Relaxed structures: P6/mmm VB2(10-12) on F-43m AlSb(110)

3 cells of VB2(10-12) on 2 of AlSb(110), with [10-1-1] along [001]; the film is strained by +3.0% and −2.7% in the plane and +0.1% along its normal. The learned potential PET-MAD placed the film on the substrate, for up to three pairs of terminations. DFT then relaxed up to 6 Å on each side of the interface, with the rest of the substrate held and the rest of the film rigid, and the same atoms of each slab alone.

The interface (22 Al, 48 B, 22 Sb and 24 V atoms), relaxed in r2SCAN+rVV10:
116
Lattice="0 6.1652 0 -8.7189 0 0 0 0 48" pbc="T T F"
Sb -6.543 1.735 7.331
Sb -2.184 1.735 7.331
Al -4.366 0.486 8.141
Al -0.007 0.486 8.141
Al -6.537 3.056 9.659
Al -2.177 3.056 9.659
Sb -8.717 4.606 9.797
Sb -4.357 4.606 9.797
Sb -6.538 1.57 11.912
Sb -2.178 1.57 11.912
Al -4.36 0.02 11.957
Al -0.001 0.02 11.957
Al -6.539 3.083 14.114
Al -2.18 3.083 14.114
Sb -4.359 4.624 14.114
Sb 0 4.624 14.114
Al -4.359 0 16.294
Al 0 0 16.294
Sb -6.539 1.541 16.294
Sb -2.18 1.541 16.294
Al -6.539 3.083 18.473
Al -2.18 3.083 18.473
Sb -4.359 4.624 18.473
Sb 0 4.624 18.473
Al -4.359 0 20.653
Al 0 0 20.653
Sb -6.539 1.541 20.653
Sb -2.18 1.541 20.653
Al -6.539 3.083 22.833
Al -2.18 3.083 22.833
Sb -4.359 4.624 22.833
Sb 0 4.624 22.833
Sb -6.495 1.506 24.944
Sb -2.233 1.507 24.944
Al -0.005 0.033 25.021
Al -4.364 6.075 25.095
Al -6.527 3.106 27.046
Al -2.209 3.105 27.047
Sb -0.009 4.551 27.145
Sb -4.368 4.663 27.434
Sb -6.886 1.278 28.93
Sb -1.861 1.275 28.931
Al -0.013 5.592 29.613
Al -4.374 0.097 29.726
V -0.015 2.086 30.979
V -5.763 2.123 31.093
V -2.988 2.123 31.093
B -0.016 4.303 31.315
B -5.813 4.352 31.391
B -2.938 4.352 31.391
B -7.263 3.59 31.64
B -1.487 3.59 31.639
B -4.375 3.603 31.701
V -7.278 5.81 32.287
V -4.375 5.812 32.297
V -1.473 5.81 32.287
B -7.278 2.015 32.599
B -1.472 2.015 32.599
B -4.375 2.033 32.716
B -0.016 1.234 33.034
B -5.833 1.222 33.073
B -2.918 1.222 33.073
V -0.016 3.554 33.516
V -5.828 3.567 33.57
V -2.922 3.566 33.57
B -0.016 5.885 33.932
B -5.834 5.882 33.962
B -2.917 5.882 33.962
B -7.289 5.109 34.379
B -4.375 5.104 34.399
B -1.462 5.109 34.379
V -7.289 1.267 34.824
V -4.375 1.257 34.832
V -1.462 1.267 34.824
B -7.287 3.59 35.251
B -4.375 3.593 35.269
B -1.464 3.59 35.251
B -5.833 2.821 35.692
B -2.918 2.821 35.693
B -0.016 2.821 35.686
V -5.828 5.139 36.127
V -2.922 5.139 36.127
V -0.016 5.139 36.127
B -5.829 1.309 36.554
B -2.922 1.309 36.554
B -0.016 1.309 36.554
B -7.282 0.533 36.984
B -4.376 0.533 36.984
B -1.469 0.533 36.984
V -7.282 2.836 37.418
V -4.375 2.836 37.418
V -1.469 2.836 37.418
B -7.282 5.165 37.836
B -4.375 5.165 37.836
B -1.469 5.165 37.836
B -5.829 4.364 38.27
B -2.922 4.364 38.27
B -0.016 4.364 38.27
V -5.828 0.568 38.674
V -2.922 0.568 38.674
V -0.016 0.568 38.674
B -5.829 2.875 39.276
B -2.922 2.875 39.276
B -0.016 2.875 39.276
B -7.282 2.109 39.743
B -4.375 2.109 39.743
B -1.469 2.109 39.743
V -7.282 4.526 39.909
V -4.376 4.526 39.909
V -1.47 4.526 39.909
B -7.281 0.532 40.479
B -4.375 0.532 40.479
B -1.469 0.532 40.479
B -5.828 5.848 40.71
B -2.922 5.848 40.71
B -0.016 5.848 40.71

The strained slab of P6/mmm VB2(10-12) alone (48 B and 24 V atoms), relaxed in r2SCAN+rVV10:
72
Lattice="0 6.1652 0 -8.7189 0 0 0 0 23.04" pbc="T T F"
V -5.829 2.136 6.712
V -2.923 2.136 6.712
V -0.017 2.136 6.712
B -5.829 4.399 7.003
B -2.923 4.399 7.003
B -0.017 4.399 7.003
B -7.282 3.654 7.163
B -4.376 3.654 7.163
B -1.47 3.654 7.163
V -7.282 5.84 7.891
V -4.376 5.84 7.891
V -1.47 5.84 7.891
B -7.282 2.043 8.235
B -4.376 2.044 8.235
B -1.47 2.043 8.235
B -5.829 1.245 8.682
B -2.923 1.245 8.682
B -0.017 1.245 8.682
V -5.829 3.561 9.177
V -2.923 3.561 9.177
V -0.017 3.561 9.177
B -5.829 5.891 9.556
B -2.923 5.891 9.556
B -0.017 5.891 9.556
B -7.282 5.112 9.989
B -4.376 5.112 9.989
B -1.47 5.112 9.989
V -7.282 1.276 10.431
V -4.376 1.276 10.431
V -1.47 1.276 10.431
B -7.282 3.603 10.866
B -4.376 3.603 10.866
B -1.47 3.603 10.866
B -5.829 2.835 11.303
B -2.923 2.835 11.303
B -0.017 2.835 11.303
V -5.829 5.153 11.737
V -2.923 5.153 11.737
V -0.017 5.153 11.737
B -5.829 1.323 12.164
B -2.923 1.323 12.164
B -0.017 1.323 12.164
B -7.283 0.547 12.594
B -4.376 0.547 12.594
B -1.47 0.547 12.594
V -7.282 2.85 13.028
V -4.376 2.85 13.028
V -1.47 2.85 13.028
B -7.282 5.179 13.446
B -4.376 5.179 13.446
B -1.47 5.179 13.446
B -5.829 4.378 13.88
B -2.923 4.378 13.88
B -0.017 4.378 13.88
V -5.829 0.582 14.284
V -2.923 0.582 14.284
V -0.016 0.582 14.284
B -5.829 2.889 14.886
B -2.923 2.889 14.886
B -0.017 2.889 14.886
B -7.282 2.123 15.354
B -4.376 2.123 15.354
B -1.47 2.123 15.354
V -7.283 4.54 15.519
V -4.377 4.54 15.519
V -1.47 4.54 15.519
B -7.282 0.546 16.089
B -4.376 0.546 16.089
B -1.47 0.546 16.089
B -5.829 5.862 16.32
B -2.923 5.862 16.32
B -0.016 5.862 16.32

The interface (22 Al, 48 B, 22 Sb and 24 V atoms), relaxed in r2SCAN+rVV10:
116
Lattice="0 6.1652 0 -8.7189 0 0 0 0 46.08" pbc="T T F"
Sb -6.543 1.735 6.537
Sb -2.184 1.735 6.537
Al -4.366 0.486 7.347
Al -0.007 0.486 7.347
Al -6.537 3.056 8.865
Al -2.177 3.056 8.865
Sb -8.717 4.606 9.004
Sb -4.357 4.606 9.004
Sb -6.538 1.57 11.118
Sb -2.178 1.57 11.118
Al -4.36 0.02 11.163
Al -0.001 0.02 11.163
Al -6.539 3.083 13.32
Al -2.18 3.083 13.32
Sb -4.359 4.624 13.32
Sb 0 4.624 13.32
Al -4.359 0 15.5
Al 0 0 15.5
Sb -6.539 1.541 15.5
Sb -2.18 1.541 15.5
Al -6.539 3.083 17.68
Al -2.18 3.083 17.68
Sb -4.359 4.624 17.68
Sb 0 4.624 17.68
Al -4.359 0 19.859
Al 0 0 19.859
Sb -6.539 1.541 19.859
Sb -2.18 1.541 19.859
Al -6.539 3.083 22.039
Al -2.18 3.083 22.039
Sb -4.359 4.624 22.039
Sb 0 4.624 22.039
Al -0.006 0.061 24.171
Sb -6.5 1.528 24.191
Sb -2.231 1.527 24.19
Al -4.366 6.099 24.277
Sb -0.011 4.571 26.226
Al -6.54 3.099 26.337
Al -2.2 3.1 26.336
Sb -4.37 4.685 26.601
Sb -6.812 1.339 28.344
Sb -1.943 1.338 28.344
Al -0.018 5.607 28.652
Al -4.379 5.462 29.268
B -7.265 3.185 29.787
B -1.492 3.185 29.786
B -4.379 3.194 29.945
B -0.019 3.969 30.089
B -5.823 3.977 30.171
B -2.934 3.977 30.171
V -0.019 1.718 30.662
V -5.795 1.748 30.778
V -2.962 1.748 30.778
B -5.838 5.499 31.03
B -2.92 5.499 31.03
B -0.019 5.507 30.985
B -7.282 0.109 31.47
B -4.379 0.105 31.499
B -1.475 0.109 31.47
V -7.288 3.944 31.952
V -4.379 3.929 32.036
V -1.469 3.944 31.952
B -7.282 1.627 32.37
B -4.379 1.619 32.426
B -1.475 1.627 32.37
B -0.019 2.419 32.8
B -5.837 2.416 32.852
B -2.921 2.416 32.851
V -5.835 0.097 33.284
V -2.923 0.097 33.284
V -0.019 0.099 33.254
B -5.839 3.933 33.71
B -2.918 3.933 33.71
B -0.019 3.936 33.677
B -7.29 4.715 34.124
B -4.379 4.713 34.138
B -1.467 4.715 34.124
V -7.294 2.393 34.544
V -1.463 2.393 34.544
V -4.379 2.398 34.573
B -7.285 0.066 35.001
B -4.379 0.066 35.001
B -1.472 0.066 35.001
B -5.832 0.831 35.432
B -2.926 0.831 35.432
B -0.02 0.831 35.432
V -5.832 4.678 35.87
V -2.926 4.678 35.87
V -0.019 4.678 35.87
B -5.832 2.343 36.299
B -2.926 2.343 36.299
B -0.019 2.343 36.299
B -7.285 3.122 36.729
B -4.379 3.122 36.729
B -1.473 3.122 36.729
V -7.285 0.812 37.114
V -4.378 0.812 37.114
V -1.472 0.812 37.114
B -7.286 4.634 37.625
B -4.38 4.634 37.625
B -1.473 4.634 37.625
B -5.833 5.435 38.052
B -2.926 5.435 38.052
B -0.02 5.435 38.052
V -5.832 3.051 38.395
V -2.926 3.051 38.395
V -0.02 3.051 38.395
B -5.833 0.85 39.093
B -2.927 0.85 39.093
B -0.021 0.85 39.093
B -7.286 1.611 39.293
B -4.38 1.611 39.293
B -1.473 1.611 39.293
V -7.286 5.499 39.583
V -4.379 5.499 39.583
V -1.473 5.499 39.583

The strained slab of P6/mmm VB2(10-12) alone (48 B and 24 V atoms), relaxed in r2SCAN+rVV10:
72
Lattice="0 6.1652 0 -8.7189 0 0 0 0 23.04" pbc="T T F"
B -7.287 3.105 6.715
B -4.381 3.105 6.715
B -1.475 3.105 6.715
B -5.834 3.915 6.962
B -2.928 3.915 6.962
B -0.021 3.915 6.962
V -5.834 1.757 7.502
V -2.928 1.757 7.502
V -0.021 1.757 7.502
B -5.834 5.492 7.723
B -2.928 5.492 7.723
B -0.021 5.492 7.723
B -7.287 0.107 8.159
B -4.381 0.107 8.159
B -1.475 0.107 8.159
V -7.287 3.989 8.732
V -4.381 3.989 8.732
V -1.475 3.989 8.732
B -7.287 1.61 9.134
B -4.381 1.61 9.134
B -1.475 1.61 9.134
B -5.834 2.416 9.573
B -2.928 2.416 9.573
B -0.021 2.416 9.573
V -5.834 0.081 10.007
V -2.928 0.081 10.007
V -0.021 0.081 10.007
B -5.834 3.936 10.439
B -2.928 3.936 10.439
B -0.021 3.936 10.439
B -7.287 4.718 10.872
B -4.381 4.718 10.872
B -1.475 4.718 10.872
V -7.287 2.393 11.295
V -4.381 2.393 11.295
V -1.475 2.393 11.295
B -7.287 0.067 11.737
B -4.381 0.067 11.737
B -1.474 0.067 11.737
B -5.834 0.832 12.168
B -2.928 0.832 12.168
B -0.022 0.832 12.168
V -5.834 4.678 12.606
V -2.928 4.678 12.606
V -0.021 4.678 12.606
B -5.834 2.344 13.035
B -2.928 2.344 13.035
B -0.021 2.344 13.035
B -7.287 3.123 13.465
B -4.381 3.123 13.465
B -1.475 3.123 13.465
V -7.287 0.813 13.85
V -4.38 0.813 13.85
V -1.474 0.813 13.85
B -7.288 4.635 14.361
B -4.382 4.635 14.361
B -1.475 4.635 14.361
B -5.835 5.436 14.787
B -2.928 5.436 14.787
B -0.022 5.436 14.787
V -5.834 3.052 15.13
V -2.928 3.052 15.13
V -0.022 3.052 15.13
B -5.835 0.851 15.829
B -2.929 0.851 15.829
B -0.023 0.851 15.829
B -7.288 1.612 16.028
B -4.382 1.612 16.028
B -1.475 1.612 16.028
V -7.288 5.5 16.318
V -4.381 5.5 16.318
V -1.475 5.5 16.318
